Relaxed structures: R-3m PtCoO2(01-12) on I41/amd YPO4(100)

5 cells of PtCoO2(01-12) on 2 of YPO4(100), with [01-1-1] along [001]; the film is strained by −2.2% and −2.5% in the plane and +2.1% along its normal. The learned potential PET-MAD placed the film on the substrate, for up to three pairs of terminations. DFT then relaxed up to 6 Å on each side of the interface, with the rest of the substrate held and the rest of the film rigid, and the same atoms of each slab alone.

The interface (25 Co, 146 O, 24 P, 25 Pt and 24 Y atoms), relaxed in r2SCAN+rVV10:
244
Lattice="6.0219 0 0 0 13.7222 0 0 0 44.8" pbc="T T F"
O 5.505 0 6.668
O 5.03 3.429 6.668
O 5.505 6.861 6.668
O 5.03 10.29 6.668
P 4.497 0 7.79
O 3.492 1.186 7.779
O 1.023 2.244 7.779
P 0.017 3.431 7.789
O 1.021 4.618 7.775
O 3.493 5.674 7.776
P 4.497 6.861 7.79
O 3.492 8.048 7.779
O 1.023 9.105 7.779
P 0.017 10.291 7.789
O 1.021 11.479 7.775
O 3.493 12.535 7.776
Y 1.41 0 7.91
Y 3.103 3.431 7.912
Y 1.41 6.861 7.91
Y 3.103 10.292 7.912
O 5.389 -0.001 9.078
O 5.149 3.432 9.078
O 5.389 6.86 9.078
O 5.149 10.293 9.078
O 2.481 3.433 10.095
O 2.033 6.859 10.095
O 2.481 10.294 10.095
O 2.033 13.721 10.095
P 3.001 0 11.296
Y 6.004 0.001 11.292
O 3.956 1.206 11.297
O 0.559 2.226 11.297
P 1.514 3.431 11.297
Y 4.534 3.432 11.291
O 0.558 4.636 11.3
O 3.958 5.656 11.299
P 3.001 6.861 11.296
Y 6.004 6.862 11.292
O 3.956 8.067 11.297
O 0.559 9.087 11.297
P 1.514 10.292 11.297
Y 4.534 10.293 11.291
O 0.558 11.497 11.3
O 3.958 12.517 11.299
O 2.054 0 12.506
O 2.462 3.431 12.506
O 2.054 6.861 12.506
O 2.462 10.292 12.506
O 5.473 0 13.53
O 5.065 3.431 13.53
O 5.473 6.861 13.53
O 5.065 10.292 13.53
Y 1.505 0 14.733
P 4.516 0 14.733
O 3.56 1.204 14.733
O 0.956 2.227 14.733
P 0 3.431 14.733
Y 3.011 3.431 14.733
O 0.956 4.634 14.733
O 3.56 5.658 14.733
Y 1.505 6.861 14.733
P 4.516 6.861 14.733
O 3.56 8.065 14.733
O 0.956 9.088 14.733
P 0 10.292 14.733
Y 3.011 10.292 14.733
O 0.956 11.495 14.733
O 3.56 12.519 14.733
O 5.473 0 15.937
O 5.065 3.431 15.937
O 5.473 6.861 15.937
O 5.065 10.292 15.937
O 2.054 0 16.96
O 2.462 3.431 16.96
O 2.054 6.861 16.96
O 2.462 10.292 16.96
Y 0 0 18.164
P 3.011 0 18.164
O 3.967 1.204 18.164
O 0.549 2.227 18.164
P 1.505 3.431 18.164
Y 4.516 3.431 18.164
O 0.549 4.634 18.164
O 3.967 5.658 18.164
Y 0 6.861 18.164
P 3.011 6.861 18.164
O 3.967 8.065 18.164
O 0.549 9.088 18.164
P 1.505 10.292 18.164
Y 4.516 10.292 18.164
O 0.549 11.495 18.164
O 3.967 12.519 18.164
O 2.054 0 19.367
O 2.462 3.431 19.367
O 2.054 6.861 19.367
O 2.462 10.292 19.367
O 5.473 0 20.391
O 5.065 3.431 20.391
O 5.473 6.861 20.391
O 5.065 10.292 20.391
Y 1.515 0.002 21.584
O 3.58 1.196 21.638
O 0.956 2.221 21.605
Y 3.016 3.429 21.608
P 6.013 3.427 21.613
O 0.96 4.628 21.606
O 3.561 5.663 21.613
Y 1.498 6.86 21.572
P 4.525 6.865 21.606
O 3.562 8.069 21.61
O 0.952 9.098 21.614
Y 3.009 10.293 21.593
P 6.018 10.306 21.603
O 0.967 11.502 21.579
O 3.563 12.516 21.61
P 4.538 13.71 21.616
O 5.057 3.423 22.82
O 5.514 6.873 22.782
O 5.059 10.343 22.811
O 5.523 13.67 22.804
O 2.036 0.006 23.848
O 2.417 3.409 23.839
O 1.97 6.866 23.805
O 2.408 10.335 23.828
O 4.13 1.223 24.781
O 4.034 5.666 24.752
O 3.985 8.064 24.787
P 3.064 6.843 24.885
O 0.431 9.075 24.939
P 3.108 0.096 24.953
P 1.458 3.483 25.032
O 0.471 4.66 24.998
Y 0.011 6.862 25.035
P 1.458 10.212 25.031
O 3.97 12.54 24.992
Y 0.079 0.019 25.078
O 0.511 2.272 25.127
Y 4.464 3.464 25.139
Y 4.444 10.287 25.056
O 0.569 11.468 25.194
O 2.268 0.377 26.217
O 2.424 3.608 26.206
O 2.241 6.746 26.189
O 2.426 9.962 26.193
O 4.263 2.407 27.386
O 4.241 5.117 27.399
O 4.269 7.927 27.429
O 4.35 10.671 27.459
O 4.332 13.37 27.513
Co 3.124 6.549 27.94
Co 3.152 0.982 27.97
Co 3.108 3.76 27.997
Co 3.16 9.316 27.997
Pt 0.074 2.396 28.13
Pt 0.052 5.152 28.115
Pt 0.079 7.908 28.118
Co 3.236 12.024 28.079
Pt 0.15 10.654 28.175
Pt 0.14 13.382 28.159
O 1.992 2.368 28.606
O 1.983 5.162 28.588
O 2.01 7.929 28.589
O 2.054 10.673 28.661
O 2.055 13.361 28.652
O 3.68 1.054 29.822
O 3.658 3.784 29.813
O 3.664 6.52 29.794
O 3.685 9.258 29.827
O 3.699 12.016 29.892
Co 2.544 2.41 30.405
Co 2.538 5.158 30.393
Pt 5.54 6.524 30.447
Co 2.55 7.894 30.396
Co 2.57 10.637 30.439
Co 2.568 13.396 30.436
Pt 5.551 1.046 30.466
Pt 5.538 3.783 30.453
Pt 5.558 9.265 30.463
Pt 5.57 12.017 30.486
O 1.427 1.037 31.018
O 1.415 3.783 31.01
O 1.417 6.529 31.008
O 1.432 9.27 31.015
O 1.443 12.016 31.026
O 3.09 2.412 32.241
O 3.089 5.155 32.236
O 3.091 7.896 32.238
O 3.093 10.64 32.26
O 3.093 13.391 32.258
Co 1.966 1.038 32.826
Pt 4.977 2.41 32.825
Co 1.966 3.782 32.826
Pt 4.977 5.155 32.825
Co 1.966 6.527 32.826
Pt 4.977 7.899 32.825
Co 1.966 9.271 32.826
Pt 4.977 10.643 32.825
Co 1.966 12.016 32.826
Pt 4.977 13.388 32.825
O 0.843 2.41 33.398
O 0.843 5.154 33.398
O 0.843 7.899 33.398
O 0.843 10.643 33.398
O 0.843 13.388 33.398
O 2.504 1.037 34.628
O 2.504 3.781 34.628
O 2.504 6.526 34.628
O 2.504 9.27 34.628
O 2.504 12.015 34.628
Pt 4.396 1.036 35.177
Co 1.389 2.408 35.223
Pt 4.396 3.781 35.177
Co 1.389 5.153 35.223
Pt 4.396 6.525 35.177
Co 1.389 7.897 35.223
Pt 4.396 9.269 35.177
Co 1.389 10.642 35.223
Pt 4.396 12.014 35.177
Co 1.389 13.386 35.223
O 0.266 1.036 35.785
O 0.266 3.781 35.785
O 0.266 6.525 35.785
O 0.266 9.27 35.785
O 0.266 12.014 35.785
O 1.917 2.407 37.048
O 1.917 5.152 37.048
O 1.917 7.896 37.048
O 1.917 10.641 37.048
O 1.917 13.385 37.048
Pt 3.841 2.41 37.54
Pt 3.841 5.154 37.54
Pt 3.841 7.899 37.54
Pt 3.841 10.643 37.54
Pt 3.841 13.388 37.54
Co 0.719 1.034 37.588
Co 0.719 3.778 37.588
Co 0.719 6.523 37.588
Co 0.719 9.267 37.588
Co 0.719 12.011 37.588
O 5.686 2.406 38.169
O 5.686 5.15 38.169
O 5.686 7.895 38.169
O 5.686 10.639 38.169
O 5.686 13.384 38.169

The strained slab of R-3m PtCoO2(01-12) alone (25 Co, 50 O and 25 Pt atoms), relaxed in r2SCAN+rVV10:
100
Lattice="6.0219 0 0 0 13.7222 0 0 0 24" pbc="T T F"
O 4.334 2.41 6.66
O 4.334 5.154 6.66
O 4.334 7.899 6.66
O 4.334 10.643 6.66
O 4.334 13.388 6.66
Co 3.28 1.038 7.23
Co 3.28 3.782 7.23
Co 3.28 6.527 7.23
Co 3.28 9.271 7.23
Co 3.28 12.016 7.23
Pt 0.16 2.41 7.282
Pt 0.16 5.155 7.282
Pt 0.16 7.899 7.282
Pt 0.16 10.644 7.282
Pt 0.16 13.388 7.282
O 2.088 2.41 7.777
O 2.088 5.155 7.777
O 2.088 7.899 7.777
O 2.088 10.643 7.777
O 2.088 13.388 7.777
O 3.725 1.038 9.045
O 3.725 3.782 9.045
O 3.725 6.527 9.045
O 3.725 9.271 9.045
O 3.725 12.016 9.045
Pt 5.606 1.038 9.63
Co 2.597 2.41 9.595
Pt 5.606 3.782 9.63
Co 2.597 5.154 9.595
Pt 5.606 6.527 9.63
Co 2.597 7.899 9.595
Pt 5.606 9.271 9.63
Co 2.597 10.643 9.595
Pt 5.606 12.016 9.63
Co 2.597 13.388 9.595
O 1.472 1.038 10.187
O 1.472 3.782 10.187
O 1.472 6.527 10.187
O 1.472 9.271 10.187
O 1.472 12.016 10.187
O 3.131 2.41 11.427
O 3.131 5.155 11.427
O 3.131 7.899 11.427
O 3.131 10.643 11.427
O 3.131 13.388 11.427
Co 2.007 1.038 12.002
Pt 5.017 2.41 12.002
Co 2.007 3.782 12.002
Pt 5.017 5.155 12.002
Co 2.007 6.527 12.002
Pt 5.017 7.899 12.002
Co 2.007 9.271 12.002
Pt 5.017 10.643 12.002
Co 2.007 12.016 12.002
Pt 5.017 13.388 12.002
O 0.884 2.41 12.575
O 0.884 5.154 12.575
O 0.884 7.899 12.575
O 0.884 10.643 12.575
O 0.884 13.388 12.575
O 2.544 1.037 13.804
O 2.544 3.781 13.804
O 2.544 6.526 13.804
O 2.544 9.27 13.804
O 2.544 12.015 13.804
Pt 4.437 1.036 14.353
Co 1.43 2.408 14.399
Pt 4.437 3.781 14.353
Co 1.43 5.153 14.399
Pt 4.437 6.525 14.353
Co 1.43 7.897 14.399
Pt 4.437 9.269 14.353
Co 1.43 10.642 14.399
Pt 4.437 12.014 14.353
Co 1.43 13.386 14.399
O 0.306 1.036 14.962
O 0.306 3.781 14.962
O 0.306 6.525 14.962
O 0.306 9.27 14.962
O 0.306 12.014 14.962
O 1.958 2.407 16.224
O 1.958 5.152 16.224
O 1.958 7.896 16.224
O 1.958 10.641 16.224
O 1.958 13.385 16.224
Pt 3.881 2.41 16.717
Pt 3.881 5.154 16.717
Pt 3.881 7.899 16.717
Pt 3.881 10.643 16.717
Pt 3.881 13.388 16.717
Co 0.76 1.034 16.765
Co 0.76 3.778 16.765
Co 0.76 6.523 16.765
Co 0.76 9.267 16.765
Co 0.76 12.011 16.765
O 5.727 2.406 17.346
O 5.727 5.15 17.346
O 5.727 7.895 17.346
O 5.727 10.639 17.346
O 5.727 13.384 17.346
